Relaxed point defects in AcMgIn2 (Pnma)

Each is one defect in a periodic cell, named by the atoms that it adds and removes. Nearby atoms may have rearranged, and its site needn't be the most stable one. Unless it was free, the lattice is the bulk crystal's, which may come from another functional.

One Ac vacancy (Ac11In24Mg12), relaxed in r2SCAN:
47
Lattice="8.0376 -4.7182 0 0 0 12.6548 0 -14.1545 -25.3095" pbc="T T T"
In 3.772 -15.273 -23.241
In 2.618 -15.422 -20.652
Mg 1.106 -12.98 -19.835
Mg 6.948 -15.324 -18.26
In 5.428 -12.977 -17.272
Ac 2.88 -15.332 -17.172
In 0.266 -12.972 -16.996
In 4.291 -12.973 -14.673
Ac 6.872 -15.345 -14.501
In 1.416 -12.976 -14.372
Mg 2.937 -15.323 -13.355
Mg 2.938 -10.624 -13.366
Mg 5.184 -13.016 -11.917
In 6.717 -15.495 -10.988
In 6.638 -10.613 -10.957
Ac 1.151 -8.304 -10.832
In 3.74 -10.663 -10.607
In 7.784 -15.275 -8.372
In 7.778 -10.635 -8.362
Ac 5.143 -12.969 -8.12
Ac 5.167 -8.255 -8.122
In 2.626 -10.554 -7.999
Mg 1.095 -8.228 -7.041
Mg 6.953 -10.618 -5.581
In 5.433 -8.25 -4.632
Ac 2.88 -10.611 -4.513
Ac 2.874 -5.903 -4.516
In 0.273 -8.258 -4.273
In 0.275 -3.536 -4.275
In 4.288 -8.257 -2.035
Ac 6.866 -5.888 -1.854
Ac 6.886 -10.614 -1.809
In 1.405 -8.276 -1.673
In 1.402 -3.514 -1.668
Mg 2.92 -5.895 -0.724
Mg 5.133 -8.24 0.736
Mg 4.956 -3.527 0.707
In 6.705 -5.762 1.638
Ac 1.141 -3.497 1.835
In 3.772 -5.925 2.046
In 7.781 -5.938 4.254
Ac 5.202 -3.551 4.509
In 2.616 -5.876 4.633
Mg 1.067 -3.566 5.613
Mg 6.961 -5.903 7.033
In 5.432 -3.542 7.996
In 4.272 -3.533 10.581

One Mg vacancy (Ac12In24Mg11), relaxed in r2SCAN:
47
Lattice="8.0376 -4.7182 0 0 0 12.6548 0 -14.1545 -25.3095" pbc="T T T"
In 3.687 -15.377 -23.022
In 1.212 -12.997 -19.725
Mg 6.939 -15.318 -18.244
In 5.419 -12.99 -17.283
Ac 2.814 -15.301 -17.049
In 0.19 -12.96 -16.937
In 4.295 -12.971 -14.668
Ac 6.89 -15.315 -14.438
In 1.413 -12.999 -14.352
Mg 2.92 -10.617 -13.38
Mg 2.985 -15.343 -13.289
Mg 5.061 -13.028 -11.875
In 6.625 -10.657 -10.966
In 6.611 -15.355 -10.928
Ac 1.167 -12.948 -10.818
Ac 1.154 -8.265 -10.82
In 3.755 -10.61 -10.617
In 7.757 -10.673 -8.372
In 7.791 -15.288 -8.338
Ac 5.146 -12.989 -8.146
Ac 5.229 -8.214 -8.13
In 2.675 -10.56 -7.993
Mg 1.131 -8.231 -7.027
Mg 6.961 -10.628 -5.59
In 5.421 -8.277 -4.639
Ac 2.859 -10.637 -4.505
Ac 2.877 -5.894 -4.507
In 0.28 -8.264 -4.27
In 0.272 -3.537 -4.266
In 4.313 -8.258 -2.023
Ac 6.911 -10.625 -1.818
Ac 6.908 -5.91 -1.807
In 1.423 -8.253 -1.673
In 1.436 -3.519 -1.67
Mg 2.954 -5.894 -0.73
Mg 5.164 -8.252 0.754
Mg 5.088 -3.525 0.751
In 6.681 -5.859 1.754
Ac 1.137 -3.59 1.809
In 3.779 -5.912 2.051
In 8.015 -5.924 4.334
Ac 5.295 -3.592 4.463
In 2.631 -5.858 4.651
Mg 1.042 -3.59 5.613
Mg 6.936 -5.908 7.061
In 5.352 -3.491 7.954
In 4.325 -3.536 10.611

One In vacancy (Ac12In23Mg12), relaxed in r2SCAN:
47
Lattice="8.0376 -4.7182 0 0 0 12.6548 0 -14.1545 -25.3095" pbc="T T T"
In 3.762 -15.34 -23.265
In 2.614 -15.313 -20.658
Mg 1.037 -12.972 -19.615
Mg 6.979 -15.356 -18.231
Ac 2.874 -15.367 -17.18
In 5.406 -13.001 -17.246
In 0.356 -12.96 -16.699
In 4.06 -12.973 -14.7
Ac 6.782 -15.286 -14.525
Mg 2.989 -15.358 -13.389
Mg 2.997 -10.599 -13.395
Mg 5.05 -12.984 -11.95
In 6.656 -15.372 -11.012
In 6.627 -10.618 -10.991
Ac 1.141 -8.271 -10.856
Ac 1.19 -12.98 -10.679
In 3.747 -10.612 -10.608
In 7.743 -15.331 -8.367
In 7.751 -10.616 -8.375
Ac 5.149 -8.249 -8.155
Ac 5.16 -12.974 -8.146
In 2.593 -10.647 -8.008
Mg 1.084 -8.26 -7.071
Mg 6.915 -10.621 -5.599
In 5.441 -8.225 -4.648
Ac 2.903 -10.581 -4.534
Ac 2.875 -5.899 -4.503
In 0.262 -8.249 -4.29
In 0.276 -3.56 -4.288
In 4.296 -8.213 -2.053
Ac 6.871 -5.901 -1.856
Ac 6.858 -10.646 -1.825
In 1.398 -8.311 -1.687
In 1.369 -3.506 -1.669
Mg 2.87 -5.905 -0.725
Mg 5.106 -8.248 0.727
Mg 5.079 -3.541 0.726
In 6.648 -5.859 1.668
Ac 1.151 -3.53 1.821
In 3.747 -5.903 2.038
In 7.766 -5.9 4.299
Ac 5.172 -3.548 4.532
In 2.605 -5.895 4.639
Mg 1.091 -3.538 5.593
Mg 7.005 -5.869 7.084
In 5.476 -3.54 8.04
In 4.267 -3.593 10.604
